Relaxed structures from a DFT study of an adlayer of atomic Al on Rh(211)

They can include metastable forms and reference structures, such as a clean host or a free molecule. Learned potentials proposed many of the starting structures, and made any amorphous part.

A slab (Al10Rh72), relaxed in rev-vdW-DF2 with the first 36 atoms held:
82
Lattice="10.4379 0 0 -2.0876 10.227 0 0 0 25" pbc="T T F"
Rh 9.394 0.852 6
Rh 7.307 2.557 6
Rh 5.219 4.261 6
Rh 3.131 5.966 6
Rh 1.044 7.67 6
Rh -1.044 9.375 6
Rh 3.479 0 6.778
Rh 1.392 1.704 6.778
Rh -0.696 3.409 6.778
Rh 7.654 5.114 6.778
Rh 5.567 6.818 6.778
Rh 3.479 8.523 6.778
Rh 5.915 0.852 7.556
Rh 3.827 2.557 7.556
Rh 1.74 4.261 7.556
Rh -0.348 5.966 7.556
Rh 8.002 7.67 7.556
Rh 5.915 9.375 7.556
Rh 0 0 8.334
Rh 8.35 1.704 8.334
Rh 6.263 3.409 8.334
Rh 4.175 5.114 8.334
Rh 2.088 6.818 8.334
Rh 0 8.523 8.334
Rh 2.436 0.852 9.112
Rh 0.348 2.557 9.112
Rh 8.698 4.261 9.112
Rh 6.611 5.966 9.112
Rh 4.523 7.67 9.112
Rh 2.436 9.375 9.112
Rh 6.959 0 9.89
Rh 4.871 1.704 9.89
Rh 2.783 3.409 9.89
Rh 0.696 5.114 9.89
Rh -1.392 6.818 9.89
Rh 6.959 8.523 9.89
Rh 9.383 0.84 10.606
Rh 7.297 2.543 10.604
Rh 5.208 4.249 10.604
Rh 3.121 5.952 10.606
Rh 1.035 7.663 10.603
Rh -1.049 9.365 10.603
Rh 1.367 1.693 11.43
Rh 9.73 3.396 11.399
Rh 7.648 5.106 11.439
Rh 5.557 6.804 11.399
Rh 3.473 8.496 11.43
Rh 1.385 10.218 11.405
Rh 5.908 0.845 12.231
Rh 3.821 2.549 12.231
Rh 1.735 4.252 12.226
Rh -0.349 5.959 12.225
Rh 7.996 7.668 12.225
Rh 5.907 9.368 12.226
Rh 6.266 3.413 12.932
Rh 8.363 1.724 12.952
Rh 4.192 5.13 12.952
Rh 2.079 6.81 12.955
Rh 0.009 8.533 12.953
Rh 8.344 10.217 12.955
Rh 2.414 0.832 13.811
Rh 0.314 2.544 13.806
Rh 8.692 4.225 13.819
Rh 6.576 5.953 13.819
Rh 4.518 7.635 13.807
Rh 2.419 9.35 13.811
Rh 6.997 0.033 14.597
Rh 4.898 1.737 14.579
Rh 2.808 3.453 14.597
Rh 0.709 5.132 14.556
Rh -1.376 6.837 14.57
Rh 6.975 8.539 14.556
Al 9.337 0.765 15.136
Al 7.245 2.491 15.129
Al 5.167 4.188 15.129
Al 3.058 5.892 15.136
Al 0.963 7.567 15.15
Al -1.128 9.275 15.15
Al 3.59 0.136 15.945
Al 1.381 1.931 15.919
Al 7.742 5.22 15.872
Al 3.702 8.558 15.92

A slab (Al10Rh72), relaxed in rev-vdW-DF2 with the first 36 atoms held:
82
Lattice="10.4379 0 0 -2.0876 10.227 0 0 0 25" pbc="T T F"
Rh 9.394 0.852 6
Rh 7.307 2.557 6
Rh 5.219 4.261 6
Rh 3.131 5.966 6
Rh 1.044 7.67 6
Rh -1.044 9.375 6
Rh 3.479 0 6.778
Rh 1.392 1.704 6.778
Rh -0.696 3.409 6.778
Rh 7.654 5.114 6.778
Rh 5.567 6.818 6.778
Rh 3.479 8.523 6.778
Rh 5.915 0.852 7.556
Rh 3.827 2.557 7.556
Rh 1.74 4.261 7.556
Rh -0.348 5.966 7.556
Rh 8.002 7.67 7.556
Rh 5.915 9.375 7.556
Rh 0 0 8.334
Rh 8.35 1.704 8.334
Rh 6.263 3.409 8.334
Rh 4.175 5.114 8.334
Rh 2.088 6.818 8.334
Rh 0 8.523 8.334
Rh 2.436 0.852 9.112
Rh 0.348 2.557 9.112
Rh 8.698 4.261 9.112
Rh 6.611 5.966 9.112
Rh 4.523 7.67 9.112
Rh 2.436 9.375 9.112
Rh 6.959 0 9.89
Rh 4.871 1.704 9.89
Rh 2.783 3.409 9.89
Rh 0.696 5.114 9.89
Rh -1.392 6.818 9.89
Rh 6.959 8.523 9.89
Rh 9.385 0.838 10.606
Rh 7.294 2.545 10.606
Rh 5.211 4.252 10.602
Rh 3.122 5.952 10.606
Rh 1.032 7.659 10.606
Rh -1.051 9.365 10.602
Rh 1.375 1.705 11.421
Rh 9.722 3.385 11.406
Rh 7.658 5.097 11.421
Rh 5.55 6.819 11.421
Rh 3.46 8.498 11.406
Rh 1.396 10.211 11.421
Rh 5.91 0.844 12.228
Rh 3.824 2.553 12.23
Rh 1.733 4.255 12.228
Rh -0.353 5.958 12.228
Rh 8 7.667 12.23
Rh 5.908 9.368 12.228
Rh 0.009 0.005 12.944
Rh 6.266 3.419 12.944
Rh 4.184 5.118 12.944
Rh 0.003 8.532 12.944
Rh 8.353 1.708 12.965
Rh 2.09 6.822 12.965
Rh 2.416 0.828 13.808
Rh 0.316 2.548 13.808
Rh 8.696 4.228 13.808
Rh 6.591 5.941 13.808
Rh 4.491 7.661 13.808
Rh 2.433 9.341 13.808
Rh 6.986 0.033 14.572
Rh 4.9 1.724 14.579
Rh 2.797 3.442 14.579
Rh 0.723 5.147 14.573
Rh -1.363 6.838 14.579
Rh 6.972 8.555 14.579
Al 9.334 0.771 15.135
Al 7.239 2.482 15.135
Al 3.072 5.885 15.135
Al 0.976 7.595 15.135
Al 5.142 4.168 15.151
Al -1.12 9.281 15.151
Al 3.658 0.051 15.906
Al 1.406 1.889 15.906
Al 7.833 5.165 15.906
Al 5.582 7.003 15.906

A slab (Al10Rh72), relaxed in rev-vdW-DF2 with the first 36 atoms held:
82
Lattice="10.4379 0 0 -2.0876 10.227 0 0 0 25" pbc="T T F"
Rh 9.394 0.852 6
Rh 7.307 2.557 6
Rh 5.219 4.261 6
Rh 3.131 5.966 6
Rh 1.044 7.67 6
Rh -1.044 9.375 6
Rh 3.479 0 6.778
Rh 1.392 1.704 6.778
Rh -0.696 3.409 6.778
Rh 7.654 5.114 6.778
Rh 5.567 6.818 6.778
Rh 3.479 8.523 6.778
Rh 5.915 0.852 7.556
Rh 3.827 2.557 7.556
Rh 1.74 4.261 7.556
Rh -0.348 5.966 7.556
Rh 8.002 7.67 7.556
Rh 5.915 9.375 7.556
Rh 0 0 8.334
Rh 8.35 1.704 8.334
Rh 6.263 3.409 8.334
Rh 4.175 5.114 8.334
Rh 2.088 6.818 8.334
Rh 0 8.523 8.334
Rh 2.436 0.852 9.112
Rh 0.348 2.557 9.112
Rh 8.698 4.261 9.112
Rh 6.611 5.966 9.112
Rh 4.523 7.67 9.112
Rh 2.436 9.375 9.112
Rh 6.959 0 9.89
Rh 4.871 1.704 9.89
Rh 2.783 3.409 9.89
Rh 0.696 5.114 9.89
Rh -1.392 6.818 9.89
Rh 6.959 8.523 9.89
Rh 9.385 0.838 10.605
Rh 7.293 2.54 10.604
Rh 5.207 4.25 10.605
Rh 3.123 5.956 10.603
Rh 1.036 7.66 10.604
Rh -1.052 9.365 10.603
Rh 1.373 1.703 11.426
Rh 9.723 3.407 11.416
Rh 7.656 5.094 11.416
Rh 5.569 6.799 11.426
Rh 3.462 8.503 11.414
Rh 1.376 10.207 11.414
Rh 5.905 0.84 12.232
Rh 3.823 2.546 12.232
Rh 1.74 4.253 12.22
Rh -0.349 5.965 12.218
Rh 7.995 7.669 12.22
Rh 5.905 9.368 12.232
Rh 0.004 0.005 12.945
Rh 8.363 1.719 12.936
Rh 6.275 3.425 12.936
Rh 4.18 5.118 12.945
Rh 2.087 6.813 12.966
Rh -0.005 8.52 12.966
Rh 2.412 0.83 13.809
Rh 0.303 2.544 13.816
Rh 8.685 4.245 13.822
Rh 6.607 5.919 13.816
Rh 4.506 7.643 13.809
Rh 2.418 9.353 13.818
Rh 0.688 5.125 14.54
Rh -1.379 6.813 14.54
Rh 6.995 0.043 14.598
Rh 4.906 1.748 14.598
Rh 2.793 3.442 14.582
Rh 6.989 8.539 14.582
Al 9.337 0.773 15.133
Al 7.264 2.505 15.081
Al 5.153 4.19 15.133
Al 0.953 7.559 15.149
Al 3.041 5.864 15.152
Al -1.126 9.266 15.152
Al 1.365 1.941 15.927
Al 5.803 6.839 15.928
Al 3.559 0.169 15.956
Al 3.629 8.635 15.956

A slab (Al10Rh72), relaxed in rev-vdW-DF2 with the first 36 atoms held:
82
Lattice="10.4379 0 0 -2.0876 10.227 0 0 0 25" pbc="T T F"
Rh 9.394 0.852 6
Rh 7.307 2.557 6
Rh 5.219 4.261 6
Rh 3.131 5.966 6
Rh 1.044 7.67 6
Rh -1.044 9.375 6
Rh 3.479 0 6.778
Rh 1.392 1.704 6.778
Rh -0.696 3.409 6.778
Rh 7.654 5.114 6.778
Rh 5.567 6.818 6.778
Rh 3.479 8.523 6.778
Rh 5.915 0.852 7.556
Rh 3.827 2.557 7.556
Rh 1.74 4.261 7.556
Rh -0.348 5.966 7.556
Rh 8.002 7.67 7.556
Rh 5.915 9.375 7.556
Rh 0 0 8.334
Rh 8.35 1.704 8.334
Rh 6.263 3.409 8.334
Rh 4.175 5.114 8.334
Rh 2.088 6.818 8.334
Rh 0 8.523 8.334
Rh 2.436 0.852 9.112
Rh 0.348 2.557 9.112
Rh 8.698 4.261 9.112
Rh 6.611 5.966 9.112
Rh 4.523 7.67 9.112
Rh 2.436 9.375 9.112
Rh 6.959 0 9.89
Rh 4.871 1.704 9.89
Rh 2.783 3.409 9.89
Rh 0.696 5.114 9.89
Rh -1.392 6.818 9.89
Rh 6.959 8.523 9.89
Rh 9.387 0.839 10.602
Rh 7.296 2.546 10.604
Rh 5.208 4.25 10.601
Rh 3.121 5.953 10.605
Rh 1.033 7.659 10.608
Rh -1.052 9.367 10.602
Rh 1.374 1.703 11.419
Rh 9.723 3.395 11.411
Rh 7.651 5.104 11.405
Rh 5.558 6.809 11.439
Rh 3.467 8.504 11.404
Rh 1.391 10.208 11.428
Rh 5.907 0.844 12.225
Rh 3.822 2.551 12.231
Rh 1.727 4.257 12.234
Rh -0.351 5.96 12.23
Rh 8.003 7.659 12.23
Rh 5.908 9.369 12.225
Rh 0.01 0.001 12.945
Rh 6.263 3.425 12.943
Rh 4.175 5.118 12.935
Rh 8.351 1.696 12.955
Rh 2.095 6.831 12.959
Rh 0 8.521 12.951
Rh 2.42 0.833 13.813
Rh 0.32 2.54 13.799
Rh 8.658 4.211 13.754
Rh 6.597 5.932 13.817
Rh 4.492 7.665 13.821
Rh 2.434 9.343 13.817
Rh 6.988 0.036 14.565
Rh 4.918 1.735 14.595
Rh 2.817 3.435 14.575
Rh 0.752 5.13 14.627
Rh -1.397 6.861 14.604
Rh 6.967 8.558 14.567
Al 9.333 0.772 15.142
Al 7.266 2.502 15.121
Al 5.159 4.193 15.136
Al 3.094 5.897 15.135
Al 0.965 7.588 15.121
Al -1.119 9.296 15.157
Al 3.654 0.062 15.907
Al 1.396 1.928 15.914
Al 5.669 6.928 15.875
Al 9.171 4.828 16.012

A slab (Al12Rh72), relaxed in rev-vdW-DF2 with the first 36 atoms held:
84
Lattice="10.4379 0 0 -2.0876 10.227 0 0 0 25" pbc="T T F"
Rh 9.394 0.852 6
Rh 7.307 2.557 6
Rh 5.219 4.261 6
Rh 3.131 5.966 6
Rh 1.044 7.67 6
Rh -1.044 9.375 6
Rh 3.479 0 6.778
Rh 1.392 1.704 6.778
Rh -0.696 3.409 6.778
Rh 7.654 5.114 6.778
Rh 5.567 6.818 6.778
Rh 3.479 8.523 6.778
Rh 5.915 0.852 7.556
Rh 3.827 2.557 7.556
Rh 1.74 4.261 7.556
Rh -0.348 5.966 7.556
Rh 8.002 7.67 7.556
Rh 5.915 9.375 7.556
Rh 0 0 8.334
Rh 8.35 1.704 8.334
Rh 6.263 3.409 8.334
Rh 4.175 5.114 8.334
Rh 2.088 6.818 8.334
Rh 0 8.523 8.334
Rh 2.436 0.852 9.112
Rh 0.348 2.557 9.112
Rh 8.698 4.261 9.112
Rh 6.611 5.966 9.112
Rh 4.523 7.67 9.112
Rh 2.436 9.375 9.112
Rh 6.959 0 9.89
Rh 4.871 1.704 9.89
Rh 2.783 3.409 9.89
Rh 0.696 5.114 9.89
Rh -1.392 6.818 9.89
Rh 6.959 8.523 9.89
Rh 9.384 0.84 10.606
Rh 7.296 2.544 10.606
Rh 5.209 4.249 10.606
Rh 3.121 5.953 10.606
Rh 1.034 7.658 10.606
Rh -1.054 9.362 10.606
Rh 1.387 1.698 11.411
Rh 9.737 3.403 11.411
Rh 7.649 5.107 11.411
Rh 5.562 6.812 11.411
Rh 3.474 8.516 11.411
Rh 1.387 10.221 11.411
Rh 5.912 0.849 12.234
Rh 3.825 2.554 12.234
Rh 1.737 4.258 12.234
Rh -0.35 5.963 12.234
Rh 8 7.667 12.234
Rh 5.912 9.372 12.234
Rh 0.004 0.005 12.954
Rh 8.354 1.709 12.954
Rh 6.267 3.414 12.954
Rh 4.179 5.118 12.954
Rh 2.091 6.823 12.954
Rh 0.004 8.527 12.954
Rh 2.413 0.824 13.767
Rh 0.325 2.529 13.767
Rh 8.675 4.233 13.767
Rh 6.588 5.938 13.767
Rh 4.5 7.642 13.767
Rh 2.413 9.347 13.767
Rh 6.991 0.039 14.658
Rh 4.903 1.743 14.658
Rh 2.815 3.448 14.658
Rh 0.728 5.153 14.658
Rh -1.36 6.857 14.658
Rh 6.991 8.561 14.658
Al 9.368 0.82 15.13
Al 7.281 2.525 15.13
Al 5.193 4.229 15.13
Al 3.105 5.934 15.13
Al 1.018 7.639 15.13
Al -1.07 9.343 15.13
Al 2.876 1.392 16.12
Al 0.788 3.096 16.12
Al 9.139 4.801 16.12
Al 7.051 6.505 16.12
Al 4.963 8.21 16.12
Al 2.876 9.914 16.12

A slab (Al12Rh72), relaxed in rev-vdW-DF2 with the first 36 atoms held:
84
Lattice="10.4379 0 0 -2.0876 10.227 0 0 0 25" pbc="T T F"
Rh 9.394 0.852 6
Rh 7.307 2.557 6
Rh 5.219 4.261 6
Rh 3.131 5.966 6
Rh 1.044 7.67 6
Rh -1.044 9.375 6
Rh 3.479 0 6.778
Rh 1.392 1.704 6.778
Rh -0.696 3.409 6.778
Rh 7.654 5.114 6.778
Rh 5.567 6.818 6.778
Rh 3.479 8.523 6.778
Rh 5.915 0.852 7.556
Rh 3.827 2.557 7.556
Rh 1.74 4.261 7.556
Rh -0.348 5.966 7.556
Rh 8.002 7.67 7.556
Rh 5.915 9.375 7.556
Rh 0 0 8.334
Rh 8.35 1.704 8.334
Rh 6.263 3.409 8.334
Rh 4.175 5.114 8.334
Rh 2.088 6.818 8.334
Rh 0 8.523 8.334
Rh 2.436 0.852 9.112
Rh 0.348 2.557 9.112
Rh 8.698 4.261 9.112
Rh 6.611 5.966 9.112
Rh 4.523 7.67 9.112
Rh 2.436 9.375 9.112
Rh 6.959 0 9.89
Rh 4.871 1.704 9.89
Rh 2.783 3.409 9.89
Rh 0.696 5.114 9.89
Rh -1.392 6.818 9.89
Rh 6.959 8.523 9.89
Rh 9.383 0.838 10.608
Rh 7.295 2.543 10.608
Rh 5.207 4.247 10.608
Rh 3.12 5.952 10.608
Rh 1.032 7.656 10.608
Rh -1.055 9.361 10.608
Rh 1.383 1.695 11.412
Rh 9.734 3.399 11.412
Rh 7.646 5.104 11.412
Rh 5.559 6.808 11.412
Rh 3.471 8.513 11.412
Rh 1.383 10.217 11.412
Rh 5.909 0.845 12.236
Rh 3.822 2.55 12.236
Rh 1.734 4.254 12.236
Rh -0.354 5.959 12.236
Rh 7.997 7.663 12.236
Rh 5.909 9.368 12.236
Rh 0.007 0.009 12.948
Rh 8.357 1.713 12.948
Rh 6.269 3.417 12.948
Rh 4.182 5.122 12.948
Rh 2.094 6.826 12.948
Rh 0.007 8.531 12.948
Rh 2.413 0.826 13.816
Rh 0.326 2.53 13.816
Rh 8.676 4.234 13.817
Rh 6.588 5.939 13.817
Rh 4.501 7.643 13.816
Rh 2.413 9.348 13.816
Rh 6.984 0.03 14.6
Rh 4.896 1.735 14.6
Rh 2.808 3.439 14.6
Rh 0.721 5.144 14.599
Rh -1.367 6.849 14.599
Rh 6.984 8.553 14.599
Al 9.317 0.757 15.153
Al 7.229 2.462 15.151
Al 5.141 4.166 15.151
Al 3.054 5.871 15.152
Al 0.967 7.576 15.152
Al -1.121 9.28 15.153
Al 3.591 0.14 15.986
Al 1.504 1.844 15.986
Al -0.583 3.55 15.986
Al 7.768 5.255 15.987
Al 5.68 6.96 15.987
Al 3.592 8.663 15.986

A slab (Al13Rh72), relaxed in rev-vdW-DF2 with the first 36 atoms held:
85
Lattice="10.4379 0 0 -2.0876 10.227 0 0 0 25" pbc="T T F"
Rh 9.394 0.852 6
Rh 7.307 2.557 6
Rh 5.219 4.261 6
Rh 3.131 5.966 6
Rh 1.044 7.67 6
Rh -1.044 9.375 6
Rh 3.479 0 6.778
Rh 1.392 1.704 6.778
Rh -0.696 3.409 6.778
Rh 7.654 5.114 6.778
Rh 5.567 6.818 6.778
Rh 3.479 8.523 6.778
Rh 5.915 0.852 7.556
Rh 3.827 2.557 7.556
Rh 1.74 4.261 7.556
Rh -0.348 5.966 7.556
Rh 8.002 7.67 7.556
Rh 5.915 9.375 7.556
Rh 0 0 8.334
Rh 8.35 1.704 8.334
Rh 6.263 3.409 8.334
Rh 4.175 5.114 8.334
Rh 2.088 6.818 8.334
Rh 0 8.523 8.334
Rh 2.436 0.852 9.112
Rh 0.348 2.557 9.112
Rh 8.698 4.261 9.112
Rh 6.611 5.966 9.112
Rh 4.523 7.67 9.112
Rh 2.436 9.375 9.112
Rh 6.959 0 9.89
Rh 4.871 1.704 9.89
Rh 2.783 3.409 9.89
Rh 0.696 5.114 9.89
Rh -1.392 6.818 9.89
Rh 6.959 8.523 9.89
Rh 9.383 0.839 10.604
Rh 7.295 2.546 10.606
Rh 5.209 4.249 10.608
Rh 3.123 5.952 10.606
Rh 1.033 7.656 10.604
Rh -1.056 9.36 10.607
Rh 1.384 1.693 11.41
Rh 9.736 3.4 11.411
Rh 7.649 5.109 11.419
Rh 5.564 6.811 11.419
Rh 3.472 8.515 11.411
Rh 1.382 10.217 11.41
Rh 5.909 0.85 12.232
Rh 3.824 2.553 12.226
Rh 1.738 4.255 12.232
Rh -0.342 5.956 12.226
Rh 5.904 9.379 12.226
Rh 8 7.668 12.262
Rh 10.431 0.011 12.94
Rh 8.355 1.722 12.945
Rh 6.274 3.423 12.949
Rh 4.187 5.127 12.949
Rh 2.103 6.827 12.945
Rh 0.012 8.518 12.94
Rh 2.417 0.83 13.812
Rh 0.325 2.529 13.815
Rh 8.683 4.24 13.815
Rh 6.585 5.934 13.829
Rh 4.505 7.651 13.815
Rh 2.412 9.347 13.815
Rh 6.981 0.035 14.594
Rh 4.887 1.729 14.587
Rh 2.804 3.43 14.587
Rh 0.726 5.142 14.594
Rh -1.346 6.852 14.695
Rh 6.983 8.574 14.695
Al 9.31 0.785 15.136
Al 0.994 7.575 15.137
Al -1.069 9.345 15.063
Al 7.211 2.448 15.156
Al 5.123 4.144 15.153
Al 3.044 5.851 15.156
Al 3.601 0.162 16.002
Al 1.526 1.857 16.002
Al -0.546 3.54 15.988
Al 7.697 5.088 15.977
Al 5.533 6.855 15.977
Al 3.577 8.695 15.988
Al 7.974 7.635 16.736

A slab (Al13Rh72), relaxed in rev-vdW-DF2 with the first 36 atoms held:
85
Lattice="10.4379 0 0 -2.0876 10.227 0 0 0 25" pbc="T T F"
Rh 9.394 0.852 6
Rh 7.307 2.557 6
Rh 5.219 4.261 6
Rh 3.131 5.966 6
Rh 1.044 7.67 6
Rh -1.044 9.375 6
Rh 3.479 0 6.778
Rh 1.392 1.704 6.778
Rh -0.696 3.409 6.778
Rh 7.654 5.114 6.778
Rh 5.567 6.818 6.778
Rh 3.479 8.523 6.778
Rh 5.915 0.852 7.556
Rh 3.827 2.557 7.556
Rh 1.74 4.261 7.556
Rh -0.348 5.966 7.556
Rh 8.002 7.67 7.556
Rh 5.915 9.375 7.556
Rh 0 0 8.334
Rh 8.35 1.704 8.334
Rh 6.263 3.409 8.334
Rh 4.175 5.114 8.334
Rh 2.088 6.818 8.334
Rh 0 8.523 8.334
Rh 2.436 0.852 9.112
Rh 0.348 2.557 9.112
Rh 8.698 4.261 9.112
Rh 6.611 5.966 9.112
Rh 4.523 7.67 9.112
Rh 2.436 9.375 9.112
Rh 6.959 0 9.89
Rh 4.871 1.704 9.89
Rh 2.783 3.409 9.89
Rh 0.696 5.114 9.89
Rh -1.392 6.818 9.89
Rh 6.959 8.523 9.89
Rh 9.389 0.838 10.603
Rh 7.295 2.543 10.603
Rh 5.208 4.247 10.603
Rh 3.118 5.957 10.602
Rh 1.032 7.662 10.607
Rh -1.049 9.362 10.607
Rh 1.391 1.695 11.416
Rh 9.741 3.401 11.405
Rh 7.646 5.103 11.403
Rh 5.559 6.816 11.405
Rh 3.471 8.52 11.416
Rh 1.387 10.222 11.459
Rh 1.732 4.268 12.217
Rh -0.352 5.964 12.224
Rh 8.001 7.665 12.224
Rh 5.923 9.368 12.217
Rh 5.916 0.847 12.25
Rh 3.821 2.557 12.25
Rh 8.37 1.707 12.934
Rh 4.174 5.133 12.934
Rh 0.019 0.003 12.957
Rh 6.259 3.404 12.95
Rh 2.087 6.838 12.957
Rh 0.007 8.531 12.966
Rh 8.675 4.22 13.742
Rh 6.575 5.935 13.742
Rh 0.337 2.522 13.763
Rh 4.491 7.653 13.763
Rh 2.415 0.845 13.855
Rh 2.433 9.353 13.854
Rh 7.045 0.075 14.63
Rh 2.839 3.509 14.63
Rh 9.016 6.781 14.619
Rh 0.708 5.111 14.653
Rh 6.954 8.533 14.652
Rh 4.931 1.778 14.793
Al 9.405 0.816 15.124
Al 7.33 2.564 15.109
Al 5.221 4.285 15.108
Al 3.094 5.97 15.124
Al 0.917 7.517 15.125
Al -1.169 9.22 15.126
Al 1.214 10.006 15.922
Al 0.814 3.028 16.111
Al 9.126 4.749 16.116
Al 7.002 6.481 16.115
Al 4.892 8.221 16.112
Al 5.759 0.352 16.644
Al 3.366 2.304 16.643

A slab (Al13Rh72), relaxed in rev-vdW-DF2 with the first 36 atoms held:
85
Lattice="10.4379 0 0 -2.0876 10.227 0 0 0 25" pbc="T T F"
Rh 9.394 0.852 6
Rh 7.307 2.557 6
Rh 5.219 4.261 6
Rh 3.131 5.966 6
Rh 1.044 7.67 6
Rh -1.044 9.375 6
Rh 3.479 0 6.778
Rh 1.392 1.704 6.778
Rh -0.696 3.409 6.778
Rh 7.654 5.114 6.778
Rh 5.567 6.818 6.778
Rh 3.479 8.523 6.778
Rh 5.915 0.852 7.556
Rh 3.827 2.557 7.556
Rh 1.74 4.261 7.556
Rh -0.348 5.966 7.556
Rh 8.002 7.67 7.556
Rh 5.915 9.375 7.556
Rh 0 0 8.334
Rh 8.35 1.704 8.334
Rh 6.263 3.409 8.334
Rh 4.175 5.114 8.334
Rh 2.088 6.818 8.334
Rh 0 8.523 8.334
Rh 2.436 0.852 9.112
Rh 0.348 2.557 9.112
Rh 8.698 4.261 9.112
Rh 6.611 5.966 9.112
Rh 4.523 7.67 9.112
Rh 2.436 9.375 9.112
Rh 6.959 0 9.89
Rh 4.871 1.704 9.89
Rh 2.783 3.409 9.89
Rh 0.696 5.114 9.89
Rh -1.392 6.818 9.89
Rh 6.959 8.523 9.89
Rh 9.383 0.838 10.608
Rh 7.295 2.55 10.605
Rh 5.211 4.252 10.603
Rh 3.126 5.953 10.605
Rh 1.033 7.656 10.609
Rh -1.056 9.36 10.606
Rh 1.381 1.694 11.411
Rh 9.738 3.403 11.405
Rh 7.658 5.101 11.429
Rh 5.554 6.819 11.428
Rh 3.475 8.517 11.406
Rh 1.384 10.215 11.412
Rh 5.906 0.861 12.209
Rh 3.824 2.553 12.223
Rh 1.75 4.253 12.209
Rh 8.003 7.67 12.236
Rh -0.348 5.964 12.256
Rh 5.913 9.374 12.257
Rh 8.353 1.73 12.944
Rh 2.112 6.827 12.944
Rh 6.264 3.424 12.959
Rh 4.19 5.117 12.959
Rh -0.002 8.519 12.958
Rh 8.347 10.224 12.957
Rh 2.396 0.804 13.757
Rh 0.315 2.538 13.759
Rh 8.688 4.239 13.819
Rh 6.621 5.977 13.797
Rh 4.504 7.656 13.819
Rh 2.424 9.339 13.759
Rh 6.993 0.08 14.618
Rh 4.856 1.689 14.623
Rh 2.772 3.391 14.624
Rh 0.766 5.163 14.617
Rh -1.338 6.861 14.751
Rh 6.991 8.585 14.751
Al 9.399 0.866 15.107
Al 7.215 2.49 15.123
Al 3.084 5.863 15.122
Al 1.056 7.678 15.106
Al -1.071 9.341 15.142
Al 5.094 4.108 15.154
Al 7.602 5.054 15.918
Al 5.521 6.755 15.918
Al 2.849 1.358 16.117
Al 0.722 3.108 16.109
Al 2.9 9.85 16.108
Al -0.411 5.567 16.662
Al 5.536 9.232 16.661

A slab (Al14Rh72), relaxed in rev-vdW-DF2 with the first 36 atoms held:
86
Lattice="10.4379 0 0 -2.0876 10.227 0 0 0 25" pbc="T T F"
Rh 9.394 0.852 6
Rh 7.307 2.557 6
Rh 5.219 4.261 6
Rh 3.131 5.966 6
Rh 1.044 7.67 6
Rh -1.044 9.375 6
Rh 3.479 0 6.778
Rh 1.392 1.704 6.778
Rh -0.696 3.409 6.778
Rh 7.654 5.114 6.778
Rh 5.567 6.818 6.778
Rh 3.479 8.523 6.778
Rh 5.915 0.852 7.556
Rh 3.827 2.557 7.556
Rh 1.74 4.261 7.556
Rh -0.348 5.966 7.556
Rh 8.002 7.67 7.556
Rh 5.915 9.375 7.556
Rh 0 0 8.334
Rh 8.35 1.704 8.334
Rh 6.263 3.409 8.334
Rh 4.175 5.114 8.334
Rh 2.088 6.818 8.334
Rh 0 8.523 8.334
Rh 2.436 0.852 9.112
Rh 0.348 2.557 9.112
Rh 8.698 4.261 9.112
Rh 6.611 5.966 9.112
Rh 4.523 7.67 9.112
Rh 2.436 9.375 9.112
Rh 6.959 0 9.89
Rh 4.871 1.704 9.89
Rh 2.783 3.409 9.89
Rh 0.696 5.114 9.89
Rh -1.392 6.818 9.89
Rh 6.959 8.523 9.89
Rh 9.385 0.839 10.605
Rh 7.296 2.541 10.602
Rh 5.211 4.247 10.604
Rh 3.119 5.955 10.604
Rh 1.031 7.657 10.602
Rh -1.055 9.363 10.605
Rh 1.389 1.701 11.42
Rh 9.736 3.404 11.415
Rh 7.647 5.101 11.415
Rh 5.559 6.808 11.409
Rh 3.468 8.513 11.415
Rh 1.388 10.22 11.415
Rh 5.916 0.844 12.237
Rh 3.837 2.544 12.241
Rh 1.726 4.269 12.242
Rh -0.356 5.965 12.237
Rh 7.999 7.668 12.228
Rh 5.913 9.371 12.228
Rh 0.008 0.01 12.947
Rh 8.365 1.716 12.944
Rh 6.279 3.402 12.943
Rh 4.174 5.112 12.924
Rh 2.078 6.832 12.943
Rh 0.008 8.539 12.944
Rh 2.414 0.824 13.811
Rh 0.324 2.53 13.811
Rh 8.687 4.235 13.828
Rh 6.599 5.94 13.806
Rh 4.501 7.654 13.806
Rh 2.413 9.358 13.828
Rh 6.979 0.03 14.582
Rh 2.805 3.435 14.629
Rh -1.366 6.844 14.583
Rh 6.964 8.529 14.591
Rh 4.909 1.755 14.776
Rh 0.737 5.16 14.774
Al 7.252 2.45 15.146
Al 5.199 4.224 15.054
Al 3.099 5.939 15.054
Al 0.951 7.596 15.146
Al 9.289 0.715 15.15
Al -1.157 9.244 15.15
Al 1.338 1.639 15.954
Al 9.735 3.438 15.999
Al 7.786 5.307 16
Al 5.673 6.948 16.002
Al 3.643 8.691 16
Al 1.422 10.225 15.999
Al 3.793 2.549 16.846
Al 1.74 4.227 16.845
